Relaxed surfaces of Fe2Co2GaBi (P-6)

Miller indices refer to the conventional cell with roughly a = 9.2 Å, c = 4.1 Å. A slab's termination, or an adsorbate's site, needn't be the most stable one. Unless it was free, the lattice is the bulk crystal's, which may come from another functional.

A (10-10) slab (12 Bi, 24 Co, 24 Fe and 12 Ga atoms, net moment 103.7 μB), relaxed in r2SCAN with the first 28 atoms held:
72
Lattice="4.0699 0 0 0 18.0204 0 0 0 30.1141" pbc="T T F"
Ga 0 6.093 12.227
Ga 0 15.103 12.227
Co 2.035 7.605 12.32
Co 2.035 16.615 12.32
Fe 0 1.44 12.485
Fe 0 10.45 12.485
Bi 2.035 3.45 13.054
Bi 2.035 12.46 13.054
Fe 0 8.228 13.625
Fe 0 17.239 13.625
Co 2.035 0.621 13.677
Co 2.035 9.631 13.677
Ga 0 1.297 15.033
Ga 0 10.308 15.033
Bi 2.035 6.73 15.081
Bi 2.035 15.741 15.081
Fe 2.035 0.424 16.242
Fe 2.035 9.434 16.242
Co 0 8.138 16.43
Co 0 17.148 16.43
Bi 2.035 3.335 16.908
Bi 2.035 12.345 16.908
Co 0 1.463 17.453
Co 0 10.473 17.453
Ga 0 6.125 17.783
Ga 0 15.135 17.783
Fe 2.035 7.608 17.935
Fe 2.035 16.619 17.935
Ga 0 14.569 7.19
Bi 2.035 11.368 7.458
Fe 2.035 13.945 8.546
Fe 2.035 5.013 8.588
Co 0 12.666 8.681
Co 0 3.797 8.927
Bi 2.035 7.822 9.059
Bi 2.035 16.845 9.063
Co 0 5.986 9.687
Co 0 15.011 9.665
Ga 0 1.594 9.921
Ga 0 10.612 9.938
Fe 2.035 3.081 10.121
Fe 2.035 12.078 10.245
Fe 2.035 5.448 10.905
Fe 2.035 14.519 10.891
Fe 0 8.343 11.111
Fe 0 17.364 11.124
Co 2.035 0.775 11.225
Co 2.035 9.762 11.216
Co 0 12.925 11.184
Co 0 3.889 11.262
Fe 2.035 0.986 18.694
Fe 2.035 9.967 18.699
Fe 0 12.836 18.779
Fe 0 3.838 18.881
Co 2.035 5.277 18.954
Co 0 8.44 18.978
Co 0 17.451 18.959
Co 2.035 14.269 19.2
Ga 0 1.606 20.084
Co 2.035 3.113 20.09
Ga 0 10.618 20.069
Co 2.035 12.082 20.072
Fe 0 6.007 20.24
Fe 0 15.23 20.217
Bi 2.035 7.921 20.911
Bi 2.035 17.066 20.973
Fe 0 12.908 21.088
Fe 0 3.826 21.258
Co 2.035 5.155 21.277
Co 2.035 14.309 21.604
Bi 2.035 11.902 22.801
Ga 0 14.721 22.824

A (10-11) slab (9 Bi, 18 Co, 18 Fe and 9 Ga atoms, net moment 79.1 μB), relaxed in r2SCAN with the first 23 atoms held:
54
Lattice="9.0102 0 0 4.5051 8.8007 0 0 0 25.8795" pbc="T T F"
Fe 4.081 1.735 10.839
Ga 7.422 6.236 10.786
Fe 12.076 6.007 10.905
Bi 1.17 1.144 11.147
Fe 5.287 4.997 11.432
Fe 5.907 0.234 11.622
Fe 8.032 8.383 11.961
Ga 3.208 3.748 12.084
Co 12.731 8.049 12.136
Co 5.91 7.095 12.633
Co 5.377 2.509 12.73
Bi 10.065 6.443 12.973
Co 3.042 1.602 13.203
Co 3.884 5.891 13.261
Ga 7.39 1.309 13.356
Fe 0.658 0.289 13.888
Co 5.096 0.263 13.901
Bi 6.785 4.646 13.91
Fe 4.081 3.617 14.447
Ga 7.422 8.118 14.395
Fe 12.076 7.889 14.514
Bi 10.18 3.026 14.755
Fe 5.287 6.879 15.041
Bi 5.871 7.392 7.397
Fe 8.423 8.532 7.425
Fe 10.512 7.278 8.037
Ga 3.654 2.013 8.331
Fe 8.228 6.335 8.485
Co 3.731 6.216 8.641
Bi 10.431 4.63 8.826
Co 5.92 5.275 9.093
Co 5.271 0.377 9.207
Co 3.943 4.022 9.64
Co 7.488 8.485 9.59
Ga 11.986 8.33 9.729
Bi 6.606 2.776 10.121
Co 9.669 7.049 10.289
Fe 5.198 7.25 10.263
Fe 5.984 2.084 15.289
Fe 3.537 1.408 15.593
Co 8.255 1.201 15.668
Ga 3.208 5.673 15.819
Co 1.435 0.225 16.213
Co 5.321 4.428 16.328
Co 3.112 3.449 16.672
Bi 9.968 8.231 16.68
Co 12.842 7.874 16.836
Fe 9.566 2.276 17.347
Ga 7.264 3.405 17.261
Co 5.004 2.208 17.404
Bi 6.193 6.57 17.712
Fe 7.398 1.043 17.797
Ga 2.805 1.506 18.18
Fe 0.668 0.221 18.483

A (0001) slab (9 Bi, 18 Co, 18 Fe and 9 Ga atoms, net moment 79.4 μB), relaxed in r2SCAN with the first 18 atoms held:
54
Lattice="9.0102 0 0 -4.5051 7.8031 0 0 0 24.6347" pbc="T T F"
Fe 5.287 1.39 11.3
Fe 3.065 2.529 11.3
Ga -1.588 2.787 11.3
Co 0.591 3.854 11.3
Fe 5.163 3.884 11.3
Ga 2.885 5.034 11.3
Co -1.463 5.364 11.3
Co 0.872 6.388 11.3
Ga -1.297 7.784 11.3
Co 3.884 1.337 13.335
Bi 1.055 1.96 13.335
Co 5.91 2.695 13.335
Co 3.721 3.771 13.335
Fe -0.978 4.148 13.335
Fe 1.402 4.882 13.335
Bi -3.335 5.909 13.335
Fe -0.424 6.576 13.335
Bi 2.28 7.736 13.335
Ga -1.654 2.904 6.944
Ga 2.817 4.919 6.944
Ga -1.163 7.783 6.944
Co 0.53 3.914 7.311
Co -1.38 5.387 7.311
Co 0.85 6.304 7.311
Fe 5.337 1.415 7.356
Fe 3.062 2.474 7.356
Fe 5.117 3.914 7.356
Bi 1.034 1.934 9.197
Bi -3.347 5.941 9.197
Bi 2.313 7.731 9.197
Co 3.898 1.305 9.27
Co 5.931 2.723 9.27
Co 3.687 3.775 9.27
Fe -1.013 4.121 9.26
Fe 1.443 4.866 9.26
Fe -0.43 6.62 9.26
Ga -1.543 2.677 15.314
Ga 2.958 5.129 15.314
Ga -1.416 7.801 15.314
Fe 5.281 1.327 15.372
Fe 3.013 2.566 15.372
Co 0.636 3.861 15.416
Fe 5.221 3.91 15.372
Co -1.479 5.321 15.416
Co 0.843 6.424 15.416
Co 3.877 1.331 17.272
Co 5.919 2.692 17.272
Co 3.72 3.78 17.272
Fe -0.831 3.956 17.314
Fe 1.494 5.106 17.314
Fe -0.664 6.544 17.314
Bi 6.221 0.032 17.857
Bi 1.423 2.4 17.857
Bi 5.872 5.371 17.857

A (21-31) slab (15 Bi, 30 Co, 30 Fe and 15 Ga atoms, net moment 132.2 μB), relaxed in r2SCAN with the first 36 atoms held:
90
Lattice="9.8867 0 0 0.755 12.119 0 0 0 26.9793" pbc="T T F"
Fe 2.067 5.92 11.44
Co 10.37 7.848 11.505
Ga 10.149 10.353 11.841
Fe 7.76 0.156 11.878
Fe 10.042 4.387 11.92
Co 8.523 6.336 12.006
Bi 6.051 10.676 12.05
Bi 0.526 1.502 12.14
Co 7.869 2.683 12.421
Fe 8.254 8.792 12.367
Fe 4.421 3.51 12.487
Co 5.741 1.288 12.585
Fe 6.589 4.732 12.556
Bi 3.062 8.338 12.731
Ga 6.308 7.219 12.87
Co 4.322 5.846 13.109
Ga 2.231 4.364 13.404
Co 0.632 6.333 13.41
Fe 10.278 8.757 13.828
Co 8.695 10.686 13.893
Ga 7.718 1.072 14.229
Fe 6.085 2.994 14.266
Fe 8.367 7.225 14.308
Bi 3.621 1.395 14.438
Co 6.848 9.174 14.394
Bi 8.737 4.34 14.528
Co 6.194 5.52 14.809
Fe 6.578 11.629 14.755
Fe 2.745 6.348 14.875
Fe 4.914 7.57 14.944
Co 4.066 4.126 14.973
Bi 1.386 11.176 15.119
Ga 4.632 10.057 15.258
Co 2.647 8.684 15.497
Ga 0.556 7.201 15.792
Co 8.843 9.171 15.798
Co 2.084 0.55 7.333
Ga 9.674 1.66 7.93
Bi 6.215 2.339 7.894
Fe 8.572 10.02 7.919
Fe 0.844 11.307 7.867
Fe 1.96 2.93 8.015
Ga 6.368 11.386 7.984
Co 7.857 0.13 8.456
Co 3.921 0.77 8.732
Co 2.203 5.035 9.218
Ga 1.747 7.459 9.213
Fe 3.998 3.071 9.287
Bi 3.111 10.575 9.25
Fe 10.352 9.521 9.509
Fe 1.752 1.303 9.643
Co 0.297 3.441 9.641
Bi 7.979 7.867 9.626
Fe 9.952 5.815 10.043
Fe 8.258 1.887 10.126
Co 10.391 11.955 10.07
Fe 6.072 0.636 10.162
Co 8.159 10.596 10.208
Bi 4.764 5.569 10.308
Ga 7.972 4.365 10.423
Co 6.024 2.979 10.744
Co 2.287 3.445 10.951
Ga 3.834 1.407 11.118
Fe 8.588 11.602 16.206
Co 6.282 1.416 16.27
Ga 6.111 3.939 16.625
Fe 4.432 5.84 16.682
Fe 6.691 10.045 16.734
Co 5.149 12.02 16.756
Bi 1.997 4.326 16.936
Fe 4.076 2.429 16.998
Bi 7.1 7.153 16.953
Co 4.582 8.364 17.214
Fe 0.982 9.218 17.212
Fe 3.216 10.422 17.246
Co 2.414 7.098 17.32
Ga 2.087 1.03 17.588
Co 1.062 11.613 17.754
Co 7.072 11.995 18.18
Bi 8.585 1.444 18.278
Ga 8.805 10.223 18.305
Fe 6.062 2.333 18.492
Co 4.425 4.144 18.552
Fe 4.207 0.911 18.921
Fe 3.029 8.755 19.008
Ga 4.098 6.539 19.102
Co 2.96 11.372 19.287
Bi 0.653 7.362 19.369
Bi 5.4 10.193 19.405
Co 1.06 10.04 19.478

A (10-10) slab (6 Bi, 12 Co, 12 Fe and 6 Ga atoms, net moment 51.7 μB), relaxed in r2SCAN with the first 11 atoms held:
36
Lattice="4.0699 0 0 0 9.0102 0 0 0 28.7104" pbc="T T F"
Ga 0 6.093 12.227
Co 2.035 7.605 12.32
Fe 0 1.44 12.485
Bi 2.035 3.45 13.054
Fe 0 8.228 13.625
Co 2.035 0.621 13.677
Ga 0 1.297 15.033
Bi 2.035 6.73 15.081
Fe 2.035 0.424 16.242
Co 0 8.138 16.43
Bi 2.035 3.335 16.908
Ga 0 5.545 7.188
Bi 2.035 2.34 7.466
Fe 2.035 4.921 8.547
Co 0 3.644 8.683
Bi 2.035 7.816 9.069
Co 0 5.982 9.663
Ga 0 1.585 9.935
Fe 2.035 3.058 10.249
Fe 2.035 5.493 10.897
Fe 0 8.345 11.12
Co 2.035 0.751 11.245
Co 0 3.906 11.185
Co 0 1.442 17.479
Ga 0 6.125 17.7
Fe 2.035 7.618 17.969
Fe 2.035 0.976 18.732
Fe 0 3.844 18.861
Co 2.035 5.282 18.918
Co 0 8.436 18.979
Ga 0 1.615 20.108
Co 2.035 3.123 20.078
Fe 0 6.044 20.173
Bi 2.035 7.936 20.917
Fe 0 3.861 21.231
Co 2.035 5.186 21.23

A (12-31) slab (15 Bi, 30 Co, 30 Fe and 15 Ga atoms, net moment 132.6 μB), relaxed in r2SCAN with the first 36 atoms held:
90
Lattice="9.8867 0 0 -0.755 12.119 0 0 0 26.8775" pbc="T T F"
Co 4.448 0.309 11.231
Fe 6.232 2.181 11.223
Ga 6.274 4.654 11.724
Co 7.728 6.732 11.701
Co 5.564 10.809 11.842
Fe 7.896 0.516 12.035
Bi 0.485 4.915 12.006
Bi 5.15 8.025 11.974
Co 8.251 3.071 12.218
Fe 7.82 9.177 12.2
Co -0.632 11.189 12.27
Bi 3.58 2.669 12.504
Fe -0.042 7.743 12.483
Co 1.363 9.806 12.513
Ga 0.199 1.565 12.719
Fe 2.275 0.107 12.996
Fe 5.728 0.792 13.227
Ga 3.579 10.809 13.236
Co 6.123 3.147 13.619
Fe 7.908 5.019 13.611
Ga 7.949 7.491 14.112
Co -0.483 9.57 14.089
Co 7.995 1.528 14.23
Fe 9.572 3.354 14.423
Bi 2.16 7.753 14.394
Bi 6.825 10.863 14.362
Co 0.04 5.909 14.606
Fe -0.392 12.015 14.588
Co 1.799 1.908 14.658
Co 3.794 0.525 14.902
Bi 5.255 5.507 14.893
Fe 1.633 10.581 14.871
Ga 1.874 4.403 15.107
Fe 3.95 2.945 15.384
Ga 6.009 1.527 15.624
Fe 7.403 3.63 15.615
Fe 3.829 6.996 7.301
Bi 5.841 11.301 7.312
Co 5.796 5.54 7.668
Co 7.836 4.27 7.831
Ga 6.021 8.103 7.758
Bi -0.355 8.737 7.769
Co 3.909 9.428 7.847
Ga 0.15 5.372 8.053
Fe 7.849 6.541 8.324
Fe 1.794 7.047 8.615
Ga 4.95 1.833 9.012
Co 1.923 9.454 8.972
Fe 3.641 11.558 8.955
Bi 3.506 4.863 9.103
Co 6.079 3.93 9.351
Bi 8.457 2.086 9.5
Co 3.901 7.786 9.527
Fe 5.497 9.716 9.687
Co 6.531 0.097 9.889
Fe 6.001 6.372 9.861
Co 7.559 8.338 9.895
Fe 8.201 4.9 10.117
Co -0.265 6.958 10.109
Bi 1.123 11.925 10.087
Ga 7.675 10.834 10.303
Fe -0.179 9.37 10.615
Fe 3.344 10.02 10.821
Ga 1.925 7.898 10.958
Co 7.778 6.002 16.022
Fe -0.304 7.825 16.03
Co 1.942 0.314 16.535
Ga -0.352 10.379 16.485
Co -0.247 4.406 16.639
Bi 9.226 1.565 16.776
Fe 1.456 6.125 16.839
Co 3.538 4.792 16.929
Bi 3.73 10.722 16.906
Fe 1.918 2.832 16.995
Co 1.717 8.822 16.964
Fe 4.025 1.472 17.199
Co 5.468 3.422 17.246
Bi 7.03 8.297 17.544
Ga 3.661 7.566 17.57
Fe 5.605 5.936 17.7
Ga 7.593 4.395 18.043
Fe 9.08 6.429 18.007
Co -0.224 8.805 18.33
Fe 1.311 10.78 18.287
Co 3.427 3.205 18.789
Co 1.468 7.278 18.79
Ga 2.319 1.047 18.989
Fe 3.392 5.652 19.029
Bi 0.927 4.494 19.313
Fe 5.452 4.281 19.39

A (11-21) slab (12 Bi, 24 Co, 24 Fe and 12 Ga atoms, net moment 105.7 μB), relaxed in r2SCAN with the first 27 atoms held:
72
Lattice="9.8867 0 0 -2.4303 9.5834 0 0 0 26.27" pbc="T T F"
Ga 1.904 6.955 11.329
Co 8.251 1.869 11.435
Ga 6.274 3.525 11.351
Ga 0.199 0.286 11.546
Fe -0.155 8.388 11.45
Bi 3.58 1.408 11.613
Bi 0.485 3.707 11.69
Co 7.728 5.544 11.847
Fe 3.297 8.994 11.845
Bi 5.15 6.727 12.434
Co 6.123 1.594 12.811
Fe -0.042 6.328 12.856
Fe 7.82 7.787 12.94
Co 5.564 9.457 13
Fe 7.908 3.409 13.27
Co 1.363 8.318 13.4
Co 1.799 0.134 13.509
Fe -0.315 1.593 13.641
Ga 3.579 9.109 14.35
Ga 7.949 5.678 14.371
Fe 3.95 0.958 14.47
Co 0.04 4.022 14.455
Ga 1.874 2.439 14.566
Bi 5.255 3.561 14.633
Bi 2.16 5.861 14.71
Fe 7.403 1.564 14.865
Co -0.483 7.697 14.867
Fe 2.043 8.678 7.436
Co 7.879 4.062 7.507
Co 5.834 5.329 7.6
Fe 3.812 6.89 7.595
Ga 5.287 1.471 7.828
Ga 0.16 5.135 7.993
Ga 6.002 7.73 8.413
Bi 8.454 1.538 8.602
Fe 7.849 6.12 8.582
Bi -0.491 8.564 8.574
Co 3.997 9.049 8.617
Co 6.098 3.42 8.893
Bi 3.517 4.459 8.906
Fe 1.761 6.724 8.86
Co 1.964 9.032 9.839
Fe 8.225 4.106 9.892
Fe 5.997 5.636 9.987
Co 3.915 7.138 10
Fe 6.169 1.252 10.298
Co -0.284 6.161 10.358
Co 7.538 7.58 10.512
Fe 5.464 9.02 10.624
Bi 6.783 8.829 15.484
Fe 1.635 8.522 15.844
Co 7.804 3.747 15.852
Fe 1.975 0.368 15.977
Co -0.223 2.02 16.043
Fe -0.345 5.605 16.284
Co 5.486 0.879 16.414
Co 3.514 2.35 16.428
Fe 1.414 3.718 16.635
Ga 7.633 1.657 17.4
Fe 5.633 3.206 17.422
Co 1.732 6.13 17.41
Ga -0.136 7.888 17.501
Ga 3.692 4.845 17.682
Co 3.53 0.429 17.846
Fe -0.762 3.608 17.873
Bi 7.034 5.564 17.886
Bi 3.094 8.143 18.37
Bi 1.034 1.473 18.624
Fe 3.566 2.649 18.738
Co -0.225 5.783 18.676
Fe 5.587 1.231 18.774
Co 1.501 4.22 18.853

A (20-21) slab (12 Bi, 24 Co, 24 Fe and 12 Ga atoms, net moment 106.4 μB), relaxed in r2SCAN with the first 31 atoms held:
72
Lattice="9.0102 0 0 4.5051 11.2758 0 0 0 27.5799" pbc="T T F"
Bi 6.785 7.299 11.544
Co 8.226 1.617 11.59
Co 3.042 4.188 11.848
Fe 5.287 9.776 11.901
Ga 7.39 3.96 12.086
Co 1.405 0.872 12.367
Fe 4.081 6.496 12.382
Bi 5.56 0.364 12.897
Co 5.096 3.143 12.938
Fe 9.668 3.164 12.917
Bi 10.18 6.034 12.863
Ga 12.218 8.801 12.917
Co 12.894 11.208 13.347
Fe 5.907 5.324 13.604
Ga 2.917 2.405 13.708
Fe 7.57 2.227 13.894
Co 5.377 7.834 13.926
Fe 3.527 4.815 14.134
Co 8.226 4.555 14.406
Bi 6.785 10.237 14.36
Fe 0.782 1.438 14.717
Co 3.042 7.126 14.664
Ga 7.39 6.898 14.903
Co 10.415 3.81 15.183
Fe 4.081 9.434 15.198
Ga 7.713 0.463 15.734
Bi 5.56 3.302 15.713
Fe 9.668 6.102 15.733
Bi 10.18 8.972 15.679
Co 5.096 6.081 15.755
Co 8.389 2.87 16.163
Bi 5.879 10.818 7.382
Fe 10.601 10.81 8.03
Co 5.059 1.709 8.58
Fe 8.276 10.281 8.596
Bi 6.399 4.131 8.679
Co 12.73 10.012 8.856
Co 2.9 1.131 9.138
Ga 7.467 1.198 9.19
Fe 3.878 3.583 9.644
Bi 10.378 8.559 9.609
Co 5.927 9.245 9.62
Ga 3.567 5.998 9.929
Bi 10.158 3.129 10.021
Fe 0.641 0.229 10.119
Co 5.169 0.038 10.224
Co 3.95 8.306 10.526
Fe 5.927 2.329 10.853
Fe 11.991 10.573 11.038
Ga 7.463 10.659 10.991
Co 5.362 4.781 11.151
Fe 3.565 1.845 11.317
Fe 5.985 8.243 16.5
Ga 2.926 5.354 16.551
Co 5.365 10.853 16.646
Fe 7.47 5.194 16.704
Fe 3.561 7.76 16.973
Co 8.265 7.547 17.119
Bi 2.045 1.966 17.275
Co 11.988 10.066 17.431
Fe 9.75 4.571 17.472
Co 10.431 6.901 17.94
Ga 7.293 10.18 17.869
Fe 8.504 0.943 18.017
Co 4.974 9.198 18.412
Fe 9.562 9.189 18.35
Ga 7.919 3.339 18.644
Bi 5.395 6.19 18.661
Co 8.275 5.822 18.861
Fe 7.289 8.079 19.077
Ga 11.808 8.616 19.397
Fe 9.582 7.504 19.992

A (11-20) slab (9 Bi, 18 Co, 18 Fe and 9 Ga atoms, net moment 77.7 μB), relaxed in r2SCAN with the first 18 atoms held:
54
Lattice="4.0699 0 0 0 15.6061 0 0 0 27.37" pbc="T T F"
Ga 0 2.769 11.735
Ga 0 12.819 11.767
Fe 0 5.274 11.915
Co 0 10.242 11.892
Ga 0 7.822 12.058
Fe 2.035 11.458 12.377
Co 2.035 4.032 12.571
Co 2.035 6.466 12.734
Fe 2.035 9.03 12.931
Co 0 11.752 13.946
Fe 0 3.919 14.013
Fe 0 6.413 14.137
Co 0 9.219 14.227
Bi 2.035 13.646 14.41
Bi 2.035 1.894 14.525
Co 2.035 5.108 14.76
Fe 2.035 10.724 14.757
Bi 2.035 7.87 15.635
Ga 0 4.542 6.934
Ga 0 10.701 7.159
Ga 0 15.547 7.409
Fe 0 13.073 7.657
Co 0 2.319 7.914
Fe 2.035 3.627 7.949
Co 2.035 11.717 8.067
Co 2.035 14.236 8.229
Fe 2.035 1.035 8.412
Co 0 4.017 9.514
Fe 0 11.623 9.607
Fe 0 14.266 9.688
Co 0 1.248 9.89
Bi 2.035 5.836 9.876
Bi 2.035 9.612 9.982
Fe 2.035 2.784 10.197
Co 2.035 12.882 10.199
Bi 2.035 15.579 11.24
Co 0 2.404 16.327
Ga 0 5.034 16.313
Ga 0 10.559 16.278
Fe 0 13.079 16.348
Ga 0 15.597 16.405
Fe 2.035 3.623 16.828
Co 2.035 11.811 17.041
Co 2.035 14.226 17.182
Fe 2.035 1.15 17.402
Co 0 3.761 18.4
Fe 0 11.906 18.469
Fe 0 14.381 18.584
Co 0 1.392 18.663
Bi 2.035 5.488 19
Fe 2.035 2.743 19.187
Co 2.035 13.087 19.182
Bi 2.035 10.362 19.414
Bi 2.035 0.073 20.161

A (12-30) slab (12 Bi, 24 Co, 24 Fe and 12 Ga atoms, net moment 103.7 μB), relaxed in r2SCAN with the first 40 atoms held:
72
Lattice="4.0699 0 0 0 23.8387 0 0 0 29.2504" pbc="T T F"
Co 0 17.731 11.451
Fe 2.035 19.309 11.687
Co 0 2.97 11.915
Fe 0 14.959 11.893
Fe 2.035 4.256 12.161
Fe 0 12.487 12.243
Ga 0 0.624 12.534
Co 2.035 13.795 12.752
Fe 0 21.934 12.876
Bi 2.035 10.595 13.129
Bi 2.035 16.672 13.089
Fe 2.035 1.976 13.164
Ga 0 19.44 13.173
Co 2.035 23.26 13.455
Co 0 4.841 13.646
Bi 2.035 6.788 13.744
Co 2.035 20.839 13.755
Ga 0 13.991 14.254
Co 0 2.406 14.401
Fe 2.035 3.984 14.636
Fe 0 23.473 14.842
Co 0 11.484 14.864
Fe 2.035 12.77 15.11
Fe 0 21.001 15.192
Ga 0 9.138 15.484
Co 2.035 22.309 15.701
Fe 0 6.609 15.825
Bi 2.035 1.348 16.038
Ga 0 4.115 16.122
Fe 2.035 10.49 16.113
Bi 2.035 19.109 16.078
Co 2.035 7.935 16.404
Co 0 13.355 16.595
Co 2.035 5.514 16.704
Bi 2.035 15.302 16.693
Ga 0 22.504 17.203
Co 0 10.92 17.35
Fe 2.035 12.498 17.586
Fe 0 8.148 17.792
Co 0 19.997 17.813
Bi 2.035 17.317 7.492
Ga 0 20.512 8.207
Co 0 18.256 9.041
Fe 2.035 19.48 9.285
Ga 0 15.85 9.461
Fe 0 13.393 10.05
Bi 2.035 2.142 10.327
Fe 2.035 17.134 10.334
Co 2.035 14.66 10.478
Co 0 20.176 10.702
Bi 2.035 22.087 10.752
Co 2.035 12.345 10.912
Ga 0 5.299 11.156
Fe 0 5.758 18.047
Fe 2.035 21.242 17.976
Ga 0 17.657 18.366
Co 2.035 7.005 18.526
Fe 0 15.107 18.712
Bi 2.035 9.782 18.985
Ga 0 12.595 19.119
Fe 2.035 18.962 19.063
Co 2.035 16.468 19.245
Co 0 21.816 19.53
Co 2.035 14.038 19.615
Bi 2.035 23.592 19.595
Co 0 19.401 20.322
Fe 2.035 20.913 20.486
Fe 0 16.726 20.671
Fe 0 14.322 20.949
Co 2.035 15.577 21.388
Bi 2.035 18.312 21.935
Ga 0 21.382 21.905

A (21-30) slab (12 Bi, 24 Co, 24 Fe and 12 Ga atoms, net moment 103.7 μB), relaxed in r2SCAN with the first 42 atoms held:
72
Lattice="4.0699 0 0 0 23.8387 0 0 0 29.5811" pbc="T T F"
Co 0 19.942 11.473
Co 2.035 4.108 11.614
Ga 0 7.926 11.826
Co 0 10.334 12.121
Fe 2.035 18.779 12.075
Co 2.035 6.467 12.233
Bi 2.035 21.714 12.287
Bi 2.035 15.811 12.398
Ga 0 12.888 12.485
Fe 2.035 11.436 12.827
Fe 2.035 8.948 12.912
Fe 0 3.724 13.008
Bi 2.035 1.639 13.129
Ga 0 18.35 13.503
Fe 0 6.15 13.601
Co 2.035 4.751 13.967
Co 0 8.888 14.22
Fe 0 20.776 14.154
Co 0 11.429 14.422
Co 2.035 19.432 14.563
Ga 0 23.251 14.775
Fe 2.035 10.266 15.025
Co 0 1.82 15.07
Bi 2.035 13.2 15.236
Co 2.035 21.792 15.183
Bi 2.035 7.297 15.347
Ga 0 4.374 15.434
Fe 2.035 2.923 15.776
Fe 2.035 0.434 15.861
Fe 0 19.049 15.958
Bi 2.035 16.963 16.078
Ga 0 9.836 16.453
Fe 0 21.475 16.55
Co 2.035 20.075 16.916
Fe 0 12.262 17.103
Co 0 0.374 17.169
Co 0 2.915 17.372
Co 2.035 10.919 17.512
Ga 0 14.737 17.724
Fe 2.035 1.752 17.974
Co 0 17.145 18.019
Co 2.035 13.278 18.132
Bi 2.035 18.493 7.43
Fe 0 13.871 8.392
Ga 0 16.401 8.673
Co 2.035 12.606 8.839
Co 2.035 14.919 9.211
Co 0 18.784 9.219
Ga 0 21.189 9.294
Fe 2.035 19.823 9.91
Fe 2.035 17.261 10.001
Fe 0 12.207 10.126
Bi 2.035 10.165 10.153
Fe 0 14.749 10.631
Co 2.035 13.33 11.07
Fe 0 5.435 11.328
Co 0 17.388 11.258
Bi 2.035 4.56 18.073
Bi 2.035 22.655 18.322
Ga 0 19.733 18.427
Fe 2.035 18.245 18.632
Fe 0 10.666 18.849
Fe 2.035 15.728 18.803
Ga 0 1.562 19.406
Fe 0 12.988 19.521
Co 2.035 11.64 19.759
Co 0 15.648 20.144
Co 0 18.186 20.292
Fe 2.035 16.997 20.847
Bi 2.035 19.807 21.032
Bi 2.035 14.043 21.236
Ga 0 16.907 22.344

A (31-40) slab (15 Bi, 30 Co, 30 Fe and 15 Ga atoms, net moment 129.9 μB), relaxed in r2SCAN with the first 54 atoms held:
90
Lattice="4.0699 0 0 0 32.4867 0 0 0 29.3353" pbc="T T F"
Bi 2.035 10.241 11.558
Fe 0 12.33 11.628
Co 0 28.62 11.572
Ga 0 21.503 11.939
Fe 2.035 17.54 12.006
Fe 2.035 20.026 12.147
Bi 2.035 24.421 12.118
Fe 2.035 27.407 12.066
Fe 0 5.466 12.152
Co 2.035 4.091 12.438
Fe 0 14.691 12.439
Bi 2.035 30.311 12.543
Co 2.035 13.264 12.676
Ga 0 7.875 12.996
Co 2.035 6.385 13.269
Co 0 17.361 13.303
Ga 0 26.85 13.449
Co 0 10.246 13.508
Bi 2.035 1.495 13.723
Co 0 19.873 13.736
Fe 0 3.583 13.792
Ga 0 12.756 14.103
Fe 2.035 8.794 14.17
Fe 2.035 18.661 14.23
Fe 2.035 11.28 14.311
Bi 2.035 15.675 14.282
Fe 0 29.206 14.316
Fe 0 5.945 14.603
Co 2.035 27.832 14.602
Bi 2.035 21.564 14.707
Co 2.035 4.518 14.84
Ga 0 31.615 15.16
Co 2.035 30.125 15.434
Co 0 8.615 15.467
Ga 0 18.103 15.613
Co 0 1.499 15.672
Co 0 11.127 15.9
Bi 2.035 25.235 15.887
Fe 0 27.323 15.956
Fe 2.035 0.047 16.334
Ga 0 4.01 16.267
Bi 2.035 6.929 16.446
Fe 2.035 9.914 16.394
Fe 2.035 2.533 16.476
Fe 0 20.46 16.481
Co 2.035 19.085 16.766
Fe 0 29.685 16.767
Bi 2.035 12.818 16.871
Co 2.035 28.258 17.004
Ga 0 22.868 17.324
Co 2.035 21.378 17.598
Co 0 32.355 17.632
Ga 0 9.357 17.777
Co 0 25.239 17.837
Bi 2.035 27.549 7.415
Fe 0 22.855 7.952
Co 2.035 21.555 8.283
Ga 0 25.348 8.462
Co 2.035 23.824 8.864
Co 0 27.672 9.223
Bi 2.035 19.005 9.368
Fe 0 21.041 9.528
Ga 0 30.061 9.514
Fe 2.035 26.085 9.862
Fe 2.035 28.646 10.005
Fe 0 14.186 10.113
Fe 0 23.525 10.262
Co 2.035 12.868 10.392
Co 2.035 22.071 10.571
Ga 0 16.614 10.77
Co 2.035 15.128 11.109
Co 0 26.095 11.126
Co 0 18.981 11.356
Co 0 2.36 18.05
Fe 0 18.712 18.074
Fe 2.035 1.123 18.51
Fe 2.035 23.757 18.489
Fe 2.035 26.279 18.548
Ga 0 27.778 18.478
Bi 2.035 30.684 18.639
Bi 2.035 3.918 18.921
Fe 0 20.963 18.954
Co 2.035 19.6 19.069
Co 0 23.554 19.816
Ga 0 0.859 19.964
Co 0 26.069 20.195
Fe 2.035 24.835 20.64
Bi 2.035 21.857 20.759
Bi 2.035 27.615 21.081
Ga 0 24.607 22.122
